Relaxed surfaces of ThLi2As2 (P-3m1)

Miller indices refer to the conventional cell with roughly a = 4.3 Å, c = 6.9 Å. A slab's termination, or an adsorbate's site, needn't be the most stable one. Unless it was free, the lattice is the bulk crystal's, which may come from another functional.

A (0001) slab (4 As, 4 Li and 2 Th atoms), relaxed in r2SCAN+rVV10:
10
Lattice="4.2893 0 0 -2.1447 3.7147 0 0 0 27.8531" pbc="T T F"
Li 2.145 1.238 7.912
As 0 2.476 8.78
Th 0 0 10.453
As 2.145 1.238 12.114
Li 0 2.476 13.093
Li 2.145 1.238 14.76
As 0 2.476 15.739
Th 0 0 17.4
As 2.145 1.238 19.073
Li 0 2.476 19.941
